Relaxed structures from a DFT study of EtCp adsorbed on Rh(211)

They can include metastable forms and reference structures, such as a clean host or a free molecule. Learned potentials proposed many of the starting structures, and made any amorphous part.

A slab (C7H9Rh72), relaxed in rev-vdW-DF2 with the first 36 atoms held:
88
Lattice="10.4379 0 0 -2.0876 10.227 0 0 0 25" pbc="T T F"
Rh 9.394 0.852 6
Rh 7.307 2.557 6
Rh 5.219 4.261 6
Rh 3.131 5.966 6
Rh 1.044 7.67 6
Rh -1.044 9.375 6
Rh 3.479 0 6.778
Rh 1.392 1.704 6.778
Rh -0.696 3.409 6.778
Rh 7.654 5.114 6.778
Rh 5.567 6.818 6.778
Rh 3.479 8.523 6.778
Rh 5.915 0.852 7.556
Rh 3.827 2.557 7.556
Rh 1.74 4.261 7.556
Rh -0.348 5.966 7.556
Rh 8.002 7.67 7.556
Rh 5.915 9.375 7.556
Rh 0 0 8.334
Rh 8.35 1.704 8.334
Rh 6.263 3.409 8.334
Rh 4.175 5.114 8.334
Rh 2.088 6.818 8.334
Rh 0 8.523 8.334
Rh 2.436 0.852 9.112
Rh 0.348 2.557 9.112
Rh 8.698 4.261 9.112
Rh 6.611 5.966 9.112
Rh 4.523 7.67 9.112
Rh 2.436 9.375 9.112
Rh 6.959 0 9.89
Rh 4.871 1.704 9.89
Rh 2.783 3.409 9.89
Rh 0.696 5.114 9.89
Rh -1.392 6.818 9.89
Rh 6.959 8.523 9.89
Rh 9.382 0.837 10.662
Rh 7.295 2.547 10.66
Rh 5.212 4.253 10.658
Rh 3.124 5.952 10.66
Rh 1.032 7.656 10.661
Rh -1.054 9.363 10.663
Rh 1.379 1.69 11.386
Rh 9.716 3.392 11.399
Rh 7.627 5.101 11.421
Rh 5.56 6.788 11.421
Rh 3.468 8.493 11.398
Rh 1.38 10.211 11.386
Rh 5.92 0.845 12.177
Rh 3.829 2.558 12.176
Rh 1.731 4.264 12.177
Rh -0.364 5.977 12.194
Rh 8.001 7.67 12.188
Rh 5.93 9.36 12.195
Rh 8.354 1.69 13.039
Rh 6.258 3.404 13.04
Rh 4.172 5.108 13.041
Rh 2.073 6.818 13.039
Rh -0.003 8.53 13.034
Rh -2.077 10.226 13.042
Rh 2.429 0.846 13.689
Rh 0.348 2.537 13.694
Rh 8.713 4.219 13.683
Rh 4.48 7.675 13.683
Rh 2.419 9.371 13.693
Rh 6.581 5.927 13.82
Rh 4.829 1.664 14.415
Rh 2.753 3.36 14.416
Rh 0.688 5.052 14.409
Rh 4.811 10.206 14.409
Rh 9.015 6.751 14.464
Rh 6.902 8.485 14.468
C 6.674 6.017 15.979
H 0.478 8.865 15.977
H 6.006 5.193 16.255
C 8.124 5.938 16.266
C 6.298 7.42 16.263
H 8.61 5.006 16.563
C 8.63 7.246 16.59
H 5.287 7.708 16.554
C 7.484 8.168 16.563
C 0.128 8.861 17.023
H 7.504 9.145 17.05
H -0.56 9.712 17.141
H 0.161 6.699 17.209
C -0.548 7.532 17.361
H 0.996 9.034 17.675
H -0.812 7.522 18.438

A slab (C7H9Rh72), relaxed in rev-vdW-DF2 with the first 36 atoms held:
88
Lattice="10.4379 0 0 -2.0876 10.227 0 0 0 25" pbc="T T F"
Rh 9.394 0.852 6
Rh 7.307 2.557 6
Rh 5.219 4.261 6
Rh 3.131 5.966 6
Rh 1.044 7.67 6
Rh -1.044 9.375 6
Rh 3.479 0 6.778
Rh 1.392 1.704 6.778
Rh -0.696 3.409 6.778
Rh 7.654 5.114 6.778
Rh 5.567 6.818 6.778
Rh 3.479 8.523 6.778
Rh 5.915 0.852 7.556
Rh 3.827 2.557 7.556
Rh 1.74 4.261 7.556
Rh -0.348 5.966 7.556
Rh 8.002 7.67 7.556
Rh 5.915 9.375 7.556
Rh 0 0 8.334
Rh 8.35 1.704 8.334
Rh 6.263 3.409 8.334
Rh 4.175 5.114 8.334
Rh 2.088 6.818 8.334
Rh 0 8.523 8.334
Rh 2.436 0.852 9.112
Rh 0.348 2.557 9.112
Rh 8.698 4.261 9.112
Rh 6.611 5.966 9.112
Rh 4.523 7.67 9.112
Rh 2.436 9.375 9.112
Rh 6.959 0 9.89
Rh 4.871 1.704 9.89
Rh 2.783 3.409 9.89
Rh 0.696 5.114 9.89
Rh -1.392 6.818 9.89
Rh 6.959 8.523 9.89
Rh 9.384 0.84 10.657
Rh 7.296 2.543 10.653
Rh 5.212 4.242 10.653
Rh 3.119 5.95 10.659
Rh 1.026 7.659 10.653
Rh -1.055 9.362 10.653
Rh 1.372 1.686 11.4
Rh 9.728 3.386 11.399
Rh 7.642 5.089 11.4
Rh 5.554 6.798 11.395
Rh 3.462 8.504 11.396
Rh 1.37 10.21 11.4
Rh 5.909 0.858 12.177
Rh 3.812 2.569 12.2
Rh 1.738 4.261 12.203
Rh -0.333 5.954 12.2
Rh 8.008 7.666 12.177
Rh 5.915 9.374 12.175
Rh 8.343 1.704 13.038
Rh 6.263 3.412 13.039
Rh 4.185 5.114 13.004
Rh 2.085 6.826 13.003
Rh 0.003 8.523 13.04
Rh -2.087 10.219 13.039
Rh 2.436 0.845 13.697
Rh 0.322 2.523 13.681
Rh 8.691 4.26 13.695
Rh 6.602 5.963 13.695
Rh 4.513 7.655 13.713
Rh 2.434 9.368 13.695
Rh 4.854 1.651 14.411
Rh 8.995 6.79 14.41
Rh 6.924 8.482 14.415
Rh 4.84 10.186 14.414
Rh 2.769 3.386 14.495
Rh 0.661 5.087 14.504
H 3.902 6.846 15.607
C 1.879 3.246 16.471
C 0.693 4.124 16.473
C 3.04 4.098 16.543
H 2.018 8.248 16.464
C 1.159 5.483 16.581
C 2.596 5.471 16.563
C 3.483 6.649 16.65
H 1.842 2.204 16.785
H -0.299 3.779 16.758
H 4.043 3.794 16.847
H 0.564 6.337 16.905
C 2.829 7.934 17.142
H 4.385 6.394 17.232
H 3.565 8.75 17.169
H 2.41 7.812 18.153

A slab (C7H9Rh72), relaxed in rev-vdW-DF2 with the first 36 atoms held:
88
Lattice="10.4379 0 0 -2.0876 10.227 0 0 0 25" pbc="T T F"
Rh 9.394 0.852 6
Rh 7.307 2.557 6
Rh 5.219 4.261 6
Rh 3.131 5.966 6
Rh 1.044 7.67 6
Rh -1.044 9.375 6
Rh 3.479 0 6.778
Rh 1.392 1.704 6.778
Rh -0.696 3.409 6.778
Rh 7.654 5.114 6.778
Rh 5.567 6.818 6.778
Rh 3.479 8.523 6.778
Rh 5.915 0.852 7.556
Rh 3.827 2.557 7.556
Rh 1.74 4.261 7.556
Rh -0.348 5.966 7.556
Rh 8.002 7.67 7.556
Rh 5.915 9.375 7.556
Rh 0 0 8.334
Rh 8.35 1.704 8.334
Rh 6.263 3.409 8.334
Rh 4.175 5.114 8.334
Rh 2.088 6.818 8.334
Rh 0 8.523 8.334
Rh 2.436 0.852 9.112
Rh 0.348 2.557 9.112
Rh 8.698 4.261 9.112
Rh 6.611 5.966 9.112
Rh 4.523 7.67 9.112
Rh 2.436 9.375 9.112
Rh 6.959 0 9.89
Rh 4.871 1.704 9.89
Rh 2.783 3.409 9.89
Rh 0.696 5.114 9.89
Rh -1.392 6.818 9.89
Rh 6.959 8.523 9.89
Rh 9.387 0.843 10.658
Rh 7.3 2.542 10.66
Rh 5.207 4.247 10.66
Rh 3.122 5.955 10.662
Rh 1.032 7.655 10.662
Rh -1.055 9.364 10.661
Rh 1.365 1.691 11.422
Rh 9.735 3.378 11.421
Rh 7.645 5.085 11.398
Rh 5.555 6.802 11.388
Rh 3.467 8.508 11.387
Rh 1.366 10.209 11.399
Rh 5.902 0.857 12.183
Rh 3.814 2.566 12.192
Rh 1.739 4.261 12.184
Rh -0.331 5.95 12.195
Rh 8.009 7.662 12.177
Rh 5.915 9.377 12.177
Rh 8.347 1.698 13.043
Rh 6.251 3.413 13.031
Rh 4.174 5.122 13.039
Rh 2.099 6.816 13.042
Rh 0.004 8.507 13.041
Rh 8.345 10.221 13.04
Rh 2.45 0.808 13.682
Rh 8.656 4.266 13.683
Rh 6.594 5.961 13.695
Rh 4.517 7.659 13.692
Rh 2.436 9.353 13.694
Rh 0.314 2.517 13.829
Rh 4.877 1.65 14.415
Rh 2.745 3.343 14.449
Rh 8.987 6.796 14.409
Rh 6.917 8.48 14.416
Rh 4.844 10.172 14.416
Rh 0.641 5.077 14.464
C 0.432 2.625 15.991
H -0.242 1.809 16.277
C 1.885 2.529 16.263
H 5.109 2.862 16.276
C 0.074 4.033 16.275
H 2.359 1.586 16.54
C 1.274 4.769 16.547
C 2.411 3.834 16.569
H 9.509 4.332 16.584
H 4.108 5.093 16.86
H 1.321 5.75 17.023
C 4.747 3.074 17.312
C 3.687 4.17 17.295
H 4.371 2.136 17.745
H 5.631 3.386 17.886
H 3.418 4.424 18.34

A slab (C7H9Rh72), relaxed in rev-vdW-DF2 with the first 36 atoms held:
88
Lattice="10.4379 0 0 -2.0876 10.227 0 0 0 25" pbc="T T F"
Rh 9.394 0.852 6
Rh 7.307 2.557 6
Rh 5.219 4.261 6
Rh 3.131 5.966 6
Rh 1.044 7.67 6
Rh -1.044 9.375 6
Rh 3.479 0 6.778
Rh 1.392 1.704 6.778
Rh -0.696 3.409 6.778
Rh 7.654 5.114 6.778
Rh 5.567 6.818 6.778
Rh 3.479 8.523 6.778
Rh 5.915 0.852 7.556
Rh 3.827 2.557 7.556
Rh 1.74 4.261 7.556
Rh -0.348 5.966 7.556
Rh 8.002 7.67 7.556
Rh 5.915 9.375 7.556
Rh 0 0 8.334
Rh 8.35 1.704 8.334
Rh 6.263 3.409 8.334
Rh 4.175 5.114 8.334
Rh 2.088 6.818 8.334
Rh 0 8.523 8.334
Rh 2.436 0.852 9.112
Rh 0.348 2.557 9.112
Rh 8.698 4.261 9.112
Rh 6.611 5.966 9.112
Rh 4.523 7.67 9.112
Rh 2.436 9.375 9.112
Rh 6.959 0 9.89
Rh 4.871 1.704 9.89
Rh 2.783 3.409 9.89
Rh 0.696 5.114 9.89
Rh -1.392 6.818 9.89
Rh 6.959 8.523 9.89
Rh 9.383 0.844 10.656
Rh 7.299 2.55 10.654
Rh 5.211 4.248 10.66
Rh 3.119 5.95 10.661
Rh 1.037 7.659 10.657
Rh -1.054 9.361 10.654
Rh 1.365 1.689 11.397
Rh 9.707 3.401 11.439
Rh 7.653 5.078 11.436
Rh 5.556 6.788 11.401
Rh 3.463 8.503 11.39
Rh 1.378 10.209 11.388
Rh 5.915 0.853 12.175
Rh 3.819 2.561 12.178
Rh 1.715 4.274 12.201
Rh -0.347 5.96 12.181
Rh 8.015 7.651 12.188
Rh 5.917 9.369 12.177
Rh 8.342 1.696 13.017
Rh 6.257 3.401 13.032
Rh 4.16 5.113 13.039
Rh 2.08 6.824 13.04
Rh 0.012 8.523 13.031
Rh -2.085 10.209 13.021
Rh 2.437 0.835 13.689
Rh 0.363 2.516 13.688
Rh 6.567 5.97 13.684
Rh 4.505 7.664 13.695
Rh 2.427 9.366 13.691
Rh 8.659 4.214 13.938
Rh 4.839 1.656 14.415
Rh 2.78 3.346 14.414
Rh 9.018 6.835 14.426
Rh 6.894 8.504 14.406
Rh 4.829 10.189 14.417
Rh 0.69 5.061 14.469
H 0.12 1.322 15.733
H 8.057 1.86 15.993
C 8.034 4.723 16.022
C 9.084 3.744 16.108
H 6.981 4.479 16.18
C 8.59 6.058 16.316
C -0.089 4.483 16.358
C -0.413 5.891 16.475
C 8.835 2.342 16.617
C 10.058 1.442 16.717
H 0.741 4.025 16.901
H 0.241 6.633 16.929
H 8.014 6.815 16.856
H 9.768 0.431 17.041
H 0.368 1.828 17.426
H 8.385 2.448 17.625

A slab (C7H9Rh72), relaxed in rev-vdW-DF2 with the first 36 atoms held:
88
Lattice="10.4379 0 0 -2.0876 10.227 0 0 0 25" pbc="T T F"
Rh 9.394 0.852 6
Rh 7.307 2.557 6
Rh 5.219 4.261 6
Rh 3.131 5.966 6
Rh 1.044 7.67 6
Rh -1.044 9.375 6
Rh 3.479 0 6.778
Rh 1.392 1.704 6.778
Rh -0.696 3.409 6.778
Rh 7.654 5.114 6.778
Rh 5.567 6.818 6.778
Rh 3.479 8.523 6.778
Rh 5.915 0.852 7.556
Rh 3.827 2.557 7.556
Rh 1.74 4.261 7.556
Rh -0.348 5.966 7.556
Rh 8.002 7.67 7.556
Rh 5.915 9.375 7.556
Rh 0 0 8.334
Rh 8.35 1.704 8.334
Rh 6.263 3.409 8.334
Rh 4.175 5.114 8.334
Rh 2.088 6.818 8.334
Rh 0 8.523 8.334
Rh 2.436 0.852 9.112
Rh 0.348 2.557 9.112
Rh 8.698 4.261 9.112
Rh 6.611 5.966 9.112
Rh 4.523 7.67 9.112
Rh 2.436 9.375 9.112
Rh 6.959 0 9.89
Rh 4.871 1.704 9.89
Rh 2.783 3.409 9.89
Rh 0.696 5.114 9.89
Rh -1.392 6.818 9.89
Rh 6.959 8.523 9.89
Rh 9.382 0.838 10.658
Rh 7.295 2.547 10.66
Rh 5.213 4.253 10.654
Rh 3.124 5.954 10.657
Rh 1.031 7.656 10.658
Rh -1.051 9.365 10.658
Rh 1.376 1.685 11.39
Rh 9.715 3.393 11.4
Rh 7.623 5.104 11.432
Rh 5.567 6.782 11.436
Rh 3.468 8.494 11.399
Rh 1.377 10.209 11.39
Rh 5.918 0.846 12.179
Rh 3.827 2.557 12.175
Rh 1.732 4.265 12.178
Rh -0.37 5.978 12.195
Rh 8.001 7.668 12.181
Rh 5.926 9.357 12.19
Rh 8.352 1.688 13.038
Rh 6.256 3.402 13.03
Rh 4.168 5.104 13.013
Rh 2.074 6.818 13.035
Rh -0.005 8.531 13.04
Rh -2.079 10.224 13.032
Rh 2.428 0.843 13.692
Rh 0.346 2.537 13.694
Rh 8.711 4.216 13.68
Rh 4.482 7.679 13.684
Rh 2.419 9.369 13.695
Rh 6.575 5.926 13.919
Rh 4.829 1.663 14.416
Rh 2.752 3.358 14.417
Rh 0.69 5.047 14.408
Rh 6.923 8.522 14.444
Rh 4.811 10.209 14.412
Rh 9.051 6.772 14.455
H 4.302 5.049 15.996
C 7.098 5.363 16.018
C 6.029 6.32 16.064
H 3.925 6.773 16.053
H 6.956 4.288 16.156
C 8.368 6.05 16.326
C 6.633 7.65 16.334
C 4.612 6.003 16.459
C 8.07 7.453 16.486
H 9.198 5.54 16.821
H 6.088 8.402 16.914
H 8.732 8.178 16.957
C 4.455 5.923 17.984
H 3.414 5.687 18.247
H 5.101 5.137 18.403
H 4.721 6.875 18.468
